Relaxed structures from a DFT study of CoF3 (R-3c)

They can include metastable forms and reference structures, such as a clean host or a free molecule. Learned potentials proposed many of the starting structures, and made any amorphous part.

A crystal (CoF3), relaxed in rev-vdW-DF2:
{"group": "R-3c", "cell": {"a": 4.659, "c": 12.805}, "sites": [["Co", "6b", 0, 0, 0], ["F", "18e", 0, 0.3481, 0.75]]}
